Relaxed surfaces of CsBa3RbIrTa3O13 (Cmcm)

Miller indices refer to the conventional cell with roughly a = 5.7 Å, b = 39.0 Å, c = 5.7 Å. A slab's termination, or an adsorbate's site, needn't be the most stable one. Unless it was free, the lattice is the bulk crystal's, which may come from another functional.

A (112) slab (30 Ba, 10 Cs, 10 Ir, 130 O, 10 Rb and 30 Ta atoms), relaxed in r2SCAN+rVV10:
220
Lattice="12.7836 0 0 2.5545 19.3679 0 0 0 29.9696" pbc="T T F"
O 10.305 3.205 7.756
O 2.895 3.888 8.275
O 9.225 8.112 8.492
Ba 4.447 2.09 8.674
O 10.906 6.047 8.725
Rb 4.448 6.086 8.721
O 2.922 11.984 8.858
Ta 11.131 4.218 8.961
O 9.294 15.954 8.999
Ta 10.89 8.122 9.291
Cs 8.497 1.479 9.406
O 12.873 3.624 9.364
O 6.312 3.882 9.379
Ba 4.471 9.919 9.354
O 10.985 9.994 9.516
O 13.015 11.899 9.541
Cs 4.498 18.15 9.525
O 12.843 7.872 9.581
Ba 4.646 13.748 9.634
O 6.312 7.92 9.812
Ir 11.183 12.033 9.775
O 11.151 14.009 9.807
O 2.099 1.84 9.895
Ta 2.046 3.815 9.923
Ta 10.891 15.97 9.873
Ba 8.208 6.077 10.007
O 6.24 11.756 9.967
O 10.824 17.872 9.956
O 1.918 5.742 10.206
O 12.982 16.045 10.161
Ir 1.84 7.78 10.398
Ba 8.177 9.924 10.384
O 6.37 16.005 10.373
O 1.964 9.862 10.509
Ta 1.979 11.842 10.458
Rb 8.202 13.829 10.461
O 10.245 3.836 10.582
O 1.998 13.962 10.678
O 3.897 3.741 10.785
Ba 8.343 17.705 10.864
O 10.282 7.724 11.005
O 5.846 1.717 11.062
O 3.851 7.766 11.061
Ta 14.611 15.902 11.118
O 14.983 17.804 11.119
Ta 5.86 3.678 11.183
O 9.985 11.852 11.229
Ba 12.377 1.612 11.255
O 3.797 11.781 11.337
O 5.792 5.701 11.471
Rb 12.253 5.806 11.532
O 3.833 15.746 11.454
Ta 5.735 7.736 11.643
O 10.229 15.847 11.682
O 5.72 9.714 11.823
O 7.717 3.665 11.936
Ba 12.269 9.727 11.869
O 1.272 3.587 11.994
Ir 5.745 11.766 11.954
O 5.782 13.825 12.085
Ta 5.734 15.814 12.129
O 7.673 7.722 12.194
Ba 12.17 13.738 12.241
O 9.672 1.755 12.284
O 1.437 7.727 12.335
Cs 12.218 18.246 12.336
Cs 3.291 1.224 12.42
O 13.954 11.764 12.392
O 5.58 17.712 12.365
Ta 9.619 3.634 12.596
O 7.683 11.708 12.592
Ba 3.237 5.672 12.744
O 9.631 5.584 12.752
Ir 9.615 7.624 12.925
O 7.681 15.824 12.887
O 14.033 15.761 12.877
O 9.581 9.699 13.04
Ba 3.188 9.719 13.058
O 5.217 3.499 13.244
O 11.545 3.549 13.204
Ta 9.511 11.666 13.242
Rb 3.168 13.611 13.343
O 9.53 13.729 13.398
Ba 7.069 1.45 13.634
O 5.1 7.602 13.557
O 11.589 7.601 13.575
Ta 9.549 15.782 13.572
O 0.655 1.491 13.716
O 11.437 11.63 13.736
Ba 3.238 17.731 13.665
O 9.607 17.71 13.672
Ta 0.694 3.454 13.877
O 13.476 5.504 14.02
Rb 7.071 5.616 14.017
O 5.125 11.634 13.951
Ta 13.464 7.541 14.24
O 5.044 15.679 14.199
O 11.452 15.668 14.202
Ba 7.003 9.501 14.347
O 13.45 9.534 14.333
Ir 13.412 11.618 14.446
O 2.597 3.418 14.519
O 8.967 3.398 14.479
Ba 6.97 13.561 14.616
O 13.406 13.664 14.678
O 2.554 7.502 14.829
O 8.995 7.522 14.884
Ta 13.347 15.623 14.939
O 13.37 17.518 14.917
Cs 7.005 17.958 14.931
Cs 10.899 1.072 15.039
Ta 4.557 3.407 15.031
O 4.534 1.512 15.052
O 2.566 11.528 15.141
O 8.909 11.507 15.085
O 4.498 5.365 15.291
Ba 10.934 5.469 15.353
Ir 4.492 7.412 15.524
O 2.523 15.611 15.451
O 8.937 15.631 15.491
O 4.454 9.496 15.637
Ba 10.9 9.529 15.623
Ta 4.44 11.488 15.729
O 6.452 3.362 15.768
O 12.86 3.351 15.771
O 4.428 13.526 15.95
O 12.779 7.395 16.018
Rb 10.833 13.413 15.952
Ta 4.426 15.576 16.093
O 6.467 7.4 16.234
Ba 1.882 1.299 16.305
O 8.297 1.319 16.298
O 4.465 17.539 16.253
Ba 10.835 17.58 16.336
Ta 8.355 3.248 16.397
O 6.314 11.429 16.394
O 12.804 11.428 16.412
O 8.374 5.301 16.572
Rb 1.952 5.419 16.627
Ta 8.393 7.364 16.728
O 12.687 15.531 16.726
O 6.358 15.48 16.765
Ba 1.932 9.31 16.912
O 8.323 9.33 16.929
Ir 8.289 11.406 17.045
O 10.223 3.206 17.083
O 3.871 3.269 17.093
Ba 1.883 13.357 17.226
O 8.273 13.445 17.218
O 10.221 7.322 17.378
Ta 8.285 15.396 17.373
Cs 5.686 0.783 17.633
O 12.324 1.317 17.605
O 3.95 7.265 17.578
O 3.683 11.302 17.635
Cs 14.613 17.806 17.55
Ba 5.734 5.292 17.729
O 8.232 17.274 17.685
Ta 12.17 3.216 17.841
O 10.23 11.307 17.775
O 12.122 5.204 17.884
Ir 12.159 7.264 18.016
O 3.848 15.442 17.976
O 10.187 15.365 18.034
Ba 5.635 9.302 18.1
O 12.184 9.316 18.147
O 7.674 3.183 18.288
Ta 12.169 11.293 18.326
Rb 5.651 13.223 18.438
O 1.287 3.283 18.516
O 12.112 13.328 18.498
O 1.323 7.249 18.633
O 7.919 7.178 18.74
Ba 5.527 17.417 18.715
Ta 12.044 15.351 18.786
O 2.921 1.226 18.851
Ta 3.292 3.128 18.852
O 14.053 11.264 18.909
O 12.058 17.312 18.907
O 7.621 11.306 18.964
Ba 9.561 1.324 19.105
O 14.006 15.288 19.185
O 3.122 5.068 19.292
O 7.658 15.193 19.388
Rb 9.701 5.2 19.509
Ta 3.141 7.188 19.511
O 3.156 9.168 19.461
O 11.534 3.024 19.597
Ba 9.727 9.106 19.585
Ir 3.28 11.25 19.572
O 4.922 2.985 19.809
O 3.202 13.287 19.764
O 7.08 1.157 20.013
O 11.664 7.273 20.003
Ba 9.696 12.952 19.962
Ta 3.074 15.215 20.046
Ta 7.013 3.06 20.097
O 3.021 17.19 20.074
O 6.753 5.02 20.162
Ir 6.721 6.996 20.194
O 11.591 11.109 20.157
Ba 13.258 5.282 20.336
Cs 0.622 0.88 20.444
O 4.889 7.13 20.428
O 5.061 11.158 20.388
O 6.918 9.035 20.454
Ba 13.433 9.11 20.616
O 11.592 15.147 20.591
O 5.031 15.405 20.605
Cs 9.407 17.551 20.564
Ta 7.014 10.908 20.679
O 8.609 3.076 20.971
Ta 6.773 14.811 21.008
O 2.198 7.045 21.112
Rb 13.456 12.943 21.248
O 6.998 12.982 21.244
Ba 13.456 16.94 21.296
O 8.678 10.917 21.477
O 2.225 15.142 21.695
O 7.598 15.825 22.213

A (132) slab (30 Ba, 10 Cs, 10 Ir, 130 O, 10 Rb and 30 Ta atoms), relaxed in r2SCAN+rVV10:
220
Lattice="12.7836 0 0 -5.1202 19.7034 0 0 0 28.814" pbc="T T F"
O 0.086 16.838 7.623
O 6.688 5.517 8.101
O 7.109 9.412 8.116
O 0.285 5.418 8.261
Ba 7.426 15.362 8.388
Ba 1.742 3.539 8.451
O 8.506 3.441 8.594
O 9.049 13.534 8.584
O 2.82 13.612 8.609
Cs 12.24 0.107 8.798
Cs 5.69 2.836 8.828
Rb 1.85 7.598 8.788
Ir 5.459 9.796 8.799
Ba -1.955 11.582 8.824
O 0.163 19.558 8.829
Ta 8.265 5.254 8.943
Ta 0.831 17.839 8.874
O 4.451 11.48 8.978
O -0.022 9.659 9.065
O 2.72 17.498 9.148
Rb -1.775 15.382 9.221
O 4.736 15.485 9.237
O 8.351 7.323 9.267
O 3.644 5.082 9.415
O 10.294 5.268 9.382
Ta 4.47 13.385 9.365
O -3.761 17.534 9.365
O -0.555 3.195 9.602
O 6.433 13.331 9.692
Ta -0.644 5.193 9.843
Ta 8.326 9.188 9.751
Ba 1.857 11.223 9.886
O -0.069 13.234 9.887
O 8.342 11.154 10.001
O 10.205 9.24 10.107
Ta 4.517 17.298 10.057
O 4.722 19.177 10.14
Ba 5.603 6.947 10.229
O 3.927 9.193 10.197
O -0.533 7.042 10.442
Ir 8.344 13.169 10.408
O 6.449 17.184 10.425
O 0.031 17.252 10.487
Ba -1.949 19.403 10.454
Ba 9.812 2.76 10.623
O 7.648 4.961 10.724
Ba 1.835 14.989 10.728
O 1.265 4.848 10.803
Ir -0.621 9.031 10.8
O 8.396 15.194 10.82
O 3.215 2.772 10.909
O -2.539 13.036 11.125
O 3.879 13.23 11.123
Ta -4.383 17.16 11.12
Ta 3.168 4.733 11.173
O -0.69 10.997 11.346
O 1.326 8.925 11.437
O 7.598 8.872 11.444
Ba 5.802 11.075 11.483
O -4.53 19.057 11.491
Cs 2.059 19.601 11.529
O 3.182 6.762 11.648
Rb 9.632 6.812 11.705
Ta -0.655 12.943 11.676
O 3.882 16.93 11.736
O -2.488 17.098 11.832
O 11.418 4.601 11.974
O 5.066 4.666 11.952
Ta 3.219 8.769 12.041
O -0.632 15.001 12.043
Cs 0.601 2.242 12.094
Rb 5.857 14.883 12.125
O 6.894 2.665 12.165
O 1.259 12.831 12.257
O 7.68 12.793 12.394
Ta 6.981 4.528 12.54
O 3.2 10.719 12.484
Ta -0.597 16.954 12.531
Ba 9.585 10.728 12.568
O -1.291 8.596 12.748
O 5.071 8.633 12.675
O -0.592 18.907 12.693
Ba 0.628 6.578 12.895
Ba 5.865 18.878 12.867
O 6.998 6.449 12.965
Ir 3.191 12.739 12.998
O 1.298 16.829 13.016
O 7.663 16.833 13.091
O 2.586 4.309 13.247
O 8.888 4.341 13.228
Ba 4.455 2.299 13.304
Ba -3.212 14.64 13.314
Ir 6.997 8.453 13.371
O 3.19 14.74 13.385
O 10.856 2.274 13.491
O -1.301 12.605 13.556
O 5.138 12.593 13.675
Ta 10.809 4.196 13.76
Ba 0.664 10.505 13.772
O 7.02 10.498 13.841
Ta 3.206 16.644 13.815
O 2.53 8.417 13.902
O 3.27 18.55 13.922
O 8.949 8.36 14.015
O 10.821 6.225 14.206
Rb 4.44 6.345 14.203
Cs -3.176 18.995 14.194
Ta 7.038 12.482 14.251
O -1.192 16.618 14.337
O 5.135 16.57 14.329
O -0.037 4.131 14.485
O 6.29 4.083 14.477
Cs 8.274 1.706 14.62
Ta -1.94 8.22 14.563
Rb 0.658 14.357 14.611
O 7.061 14.476 14.608
O 8.932 12.341 14.799
O 1.827 2.152 14.892
O 2.567 12.284 14.912
Ta 1.892 4.057 14.999
O -1.923 10.203 14.973
Ba 4.433 10.196 15.042
O -0.04 8.108 15.138
Ta 7.072 16.506 15.054
O 6.398 8.096 15.258
O 7.025 18.427 15.323
O 1.907 5.961 15.429
Ir -1.899 12.248 15.443
Ba 8.31 6.061 15.499
Ba 0.643 18.403 15.51
O -3.79 16.36 15.586
O 2.512 16.392 15.567
O 10.219 3.869 15.723
O 3.8 3.873 15.798
Ir 1.907 7.962 15.816
O -1.9 14.252 15.849
Ba 12.017 1.823 15.947
Ba 4.47 14.124 15.919
O 5.689 1.794 16.121
O 0.027 12.069 16.139
O 6.389 12.105 16.066
Ba 8.296 9.973 16.246
Ta 5.695 3.748 16.283
O 1.898 9.982 16.33
Ta -1.883 16.174 16.274
O 10.202 7.908 16.42
O 3.839 7.87 16.557
O -1.796 18.036 16.649
Rb -0.759 5.818 16.689
Cs 4.496 18.459 16.72
O 5.729 5.701 16.771
Ta 1.879 11.932 16.773
O 6.463 16.1 16.84
O 0.032 16.035 16.862
O 7.586 3.604 16.982
O 1.215 3.771 17.078
Ta 5.753 7.759 17.138
Rb 8.25 13.889 17.109
O 1.915 13.94 17.166
Cs 3.039 1.1 17.285
O 9.628 1.645 17.323
Ba -0.705 9.626 17.331
O -2.501 11.829 17.37
O 3.772 11.776 17.377
O 5.788 9.704 17.468
Ta 1.929 15.968 17.641
Ta 9.481 3.541 17.694
O 1.219 7.471 17.691
O 7.637 7.665 17.689
O 1.882 17.929 17.905
O 9.485 5.507 17.994
Ir 5.719 11.67 18.014
O 3.833 15.853 18.011
Ba 3.263 5.712 18.086
O -2.55 15.74 18.09
Ba 8.069 17.941 18.191
O 5.066 3.449 18.327
Ba 7.046 1.298 18.36
O 11.432 3.518 18.389
Ir 9.538 7.532 18.406
O 5.631 13.659 18.372
O 1.171 11.508 18.617
Ba -0.505 13.755 18.585
O 0.376 1.525 18.674
O 7.676 11.461 18.707
Ta 0.581 3.403 18.757
O 9.539 9.547 18.813
O 5.166 7.467 18.927
Ba 3.24 9.478 18.928
Ta 5.741 15.508 18.971
O -1.336 7.37 19.122
Ta 9.555 11.514 19.063
O 5.653 17.506 19.212
O 8.859 3.168 19.449
Ta 0.628 7.316 19.449
O 7.587 15.433 19.432
O 1.453 15.62 19.399
O -3.254 13.378 19.547
O 0.362 5.217 19.577
Rb 6.872 5.319 19.593
O 2.378 3.203 19.666
O 5.119 11.043 19.749
O 0.647 9.221 19.836
Ta 4.266 2.862 19.94
Ta -3.168 15.447 19.871
Cs 10.762 0.891 20.016
O 4.935 1.143 19.985
Ba 7.053 9.119 19.99
Ir -0.362 10.905 20.015
Rb 3.248 13.103 20.026
Cs -0.592 17.865 19.986
O 2.278 7.089 20.205
O 8.832 7.167 20.23
O -3.408 17.26 20.22
Ba 10.455 5.339 20.426
Ba 3.356 17.162 20.363
O 4.813 15.284 20.553
O -2.011 11.29 20.698
O -1.59 15.184 20.713
O 5.012 3.863 21.191

A (221) slab (30 Ba, 10 Cs, 10 Ir, 130 O, 10 Rb and 30 Ta atoms), relaxed in r2SCAN+rVV10 with the first 98 atoms held:
220
Lattice="12.8005 0 0 1.2756 19.4939 0 0 0 30.614" pbc="T T F"
O 5.718 11.406 12.541
O 12.11 11.403 12.525
Ta 1.281 15.489 12.613
O 10.244 5.273 12.675
Rb 3.844 5.406 12.658
Ta 10.244 3.334 12.932
Rb 7.681 13.417 12.887
O 1.281 13.551 12.87
O 5.807 7.418 13.004
O 12.215 7.42 13.02
Ir 1.281 11.522 13.138
Ba 3.844 1.317 13.199
O 10.244 1.44 13.182
O 9.59 15.606 13.226
O 3.207 15.611 13.259
O 1.281 9.472 13.409
Ba 7.681 9.532 13.401
O 5.753 3.381 13.554
O 12.169 3.385 13.587
O 5.119 17.649 13.617
Cs 11.519 18.029 13.567
Ta 1.281 7.516 13.668
O 9.644 11.565 13.745
O 3.252 11.567 13.761
O 1.281 5.452 13.941
Ba 7.681 5.589 13.923
Ta 5.119 15.712 13.873
O 5.119 13.706 14.138
Ta 1.281 3.446 14.206
Ba 11.519 13.569 14.157
O 3.148 7.592 14.319
O 9.556 7.594 14.335
Ta 5.119 11.643 14.411
Cs 7.681 1.129 14.513
O 1.281 1.51 14.463
O 7.031 15.774 14.492
O 13.448 15.778 14.525
Ba 11.519 9.627 14.678
O 5.119 9.687 14.67
O 3.193 3.548 14.82
O 9.61 3.552 14.853
Ir 5.119 7.637 14.941
O 8.957 17.719 14.897
Ba 2.557 17.842 14.881
O 6.986 11.739 15.06
O 13.394 11.741 15.076
Ta 8.957 15.825 15.148
O 5.119 5.608 15.21
Rb 11.519 5.741 15.192
Rb 2.557 13.752 15.422
O 8.957 13.886 15.404
Ta 5.119 3.669 15.466
O 0.682 7.753 15.538
O 7.09 7.755 15.554
Ba 11.519 1.652 15.733
O 5.119 1.775 15.717
Ir 8.957 11.857 15.673
O 4.466 15.942 15.761
O 10.883 15.946 15.794
O 8.957 9.807 15.944
Ba 2.557 9.867 15.936
O 0.628 3.716 16.089
O 7.045 3.72 16.122
Cs 6.395 18.364 16.101
Ta 8.957 7.851 16.203
O 12.795 17.984 16.151
O 4.52 11.9 16.279
O 10.928 11.902 16.295
Ta 12.795 16.048 16.408
O 8.957 5.788 16.476
Ba 2.557 5.925 16.457
Ta 8.957 3.782 16.741
Ba 6.395 13.905 16.691
O 12.795 14.041 16.673
O 4.432 7.929 16.869
O 10.824 7.927 16.853
Ta 12.795 11.978 16.946
Cs 2.557 1.465 17.047
O 8.957 1.845 16.997
O 1.907 16.109 17.027
O 8.323 16.113 17.06
Ba 6.395 9.962 17.213
O 12.795 10.022 17.205
O 4.486 3.888 17.388
O 10.869 3.883 17.355
O 3.832 18.054 17.432
Ba 10.233 18.177 17.415
Ir 12.795 7.972 17.476
O 1.861 12.074 17.594
O 8.269 12.076 17.61
O 12.795 5.943 17.744
Rb 6.395 6.077 17.727
Ta 3.832 16.16 17.682
O 3.832 14.221 17.939
Ta 12.795 4.005 18.001
Rb 10.233 14.088 17.956
O 1.966 8.091 18.089
O 8.358 8.088 18.073
O 1 14.765 8.1
O 1.06 10.698 8.607
O 2.504 16.837 8.683
Ta 2.614 14.996 8.94
Cs 5.212 0.655 8.955
O 2.823 12.935 9.101
O 4.673 15.083 9.248
O 7.314 6.978 9.339
Ba 9.031 12.97 9.288
Ba 12.71 16.695 9.309
O 2.116 1.989 9.522
Ta 2.603 11.035 9.5
O 10.785 15.026 9.503
Ba 9.092 8.822 9.747
Rb 9.029 4.927 9.799
O 2.675 9.002 9.856
O 4.534 10.979 9.945
O 6.57 17.067 9.932
O 7.27 2.612 9.952
O 2.46 5.061 10.049
O 10.693 11.055 10
Rb 12.721 12.999 9.984
O 4.693 6.655 10.093
Ir 2.906 7.15 10.153
O 6.469 13.214 10.249
Ta 6.328 15.233 10.209
Ta 2.765 3.321 10.543
O 10.96 7.174 10.462
Ba 12.739 9.265 10.729
Ir 6.353 11.13 10.652
O 1.997 15.129 10.734
O 8.31 15.183 10.676
Cs 3.859 17.913 10.776
Ba 8.957 0.992 10.909
O 6.383 9.089 10.867
O 4.527 2.902 10.968
Ta 6.504 7.094 10.964
O 10.21 17.351 11.035
O 10.753 3.028 11.095
O 1.969 11.306 11.244
Ba 12.535 5.36 11.25
O 8.352 11.213 11.254
Ta 10.24 15.441 11.254
O 6.511 5.044 11.4
Cs 12.741 0.953 11.598
Ta 6.525 3.097 11.601
Ba 3.886 13.239 11.633
O 10.233 13.338 11.606
O 1.662 7.239 11.67
O 8.298 7.251 11.818
Ta 10.244 11.328 11.877
O 12.188 15.454 11.911
O 6.306 1.064 11.956
O 5.702 15.408 11.968
O 10.257 9.348 12.144
O 1.922 3.13 12.245
Ba 3.957 9.3 12.208
O 1.367 17.385 12.347
Ba 7.74 17.603 12.317
O 8.286 3.152 12.418
Ir 10.264 7.31 12.403
Ir 3.812 12.184 18.211
O 5.79 16.342 18.196
Ba 6.336 1.891 18.297
O 12.709 2.108 18.267
Ba 10.119 10.194 18.406
O 12.154 16.364 18.369
O 3.819 10.146 18.47
O 8.374 4.085 18.646
O 1.888 4.04 18.703
Ta 3.833 8.166 18.737
O 7.77 18.429 18.658
O 5.778 12.243 18.796
O 12.414 12.255 18.944
O 3.843 6.156 19.008
Ba 10.19 6.255 18.981
Ta 7.551 16.397 19.013
Cs 1.335 18.541 19.016
O 7.565 14.45 19.214
Ta 3.837 4.053 19.36
O 12.107 8.188 19.37
O 5.724 8.281 19.36
Ba 1.541 14.134 19.364
O 3.323 16.466 19.519
O 3.866 2.142 19.579
Ta 7.572 12.399 19.65
O 9.549 16.592 19.646
O 7.693 10.404 19.747
Ba 5.119 18.502 19.705
Cs 10.217 1.581 19.838
O 5.766 4.311 19.938
O 12.079 4.365 19.88
Ba 1.337 10.229 19.885
Ir 7.723 8.364 19.962
Ta 11.311 16.173 20.071
O 3.116 12.32 20.152
Ta 7.748 4.261 20.405
O 7.607 6.28 20.365
Ir 11.17 12.344 20.461
O 9.383 12.839 20.521
Rb 1.355 6.495 20.63
O 3.383 8.439 20.614
O 11.616 14.433 20.565
O 7.506 2.427 20.682
O 9.542 8.515 20.669
O 6.806 16.882 20.662
O 11.401 10.492 20.758
Rb 5.047 14.567 20.815
Ba 4.984 10.672 20.867
O 3.291 4.468 21.111
Ta 11.473 8.459 21.114
O 11.96 17.505 21.092
Ba 1.366 2.799 21.305
Ba 5.045 6.524 21.326
O 6.762 12.516 21.275
O 9.403 4.411 21.366
O 11.253 6.559 21.513
Ta 11.462 4.498 21.674
Cs 8.864 18.839 21.659
O 11.572 2.657 21.931
O 13.016 8.796 22.007
O 13.076 4.729 22.514
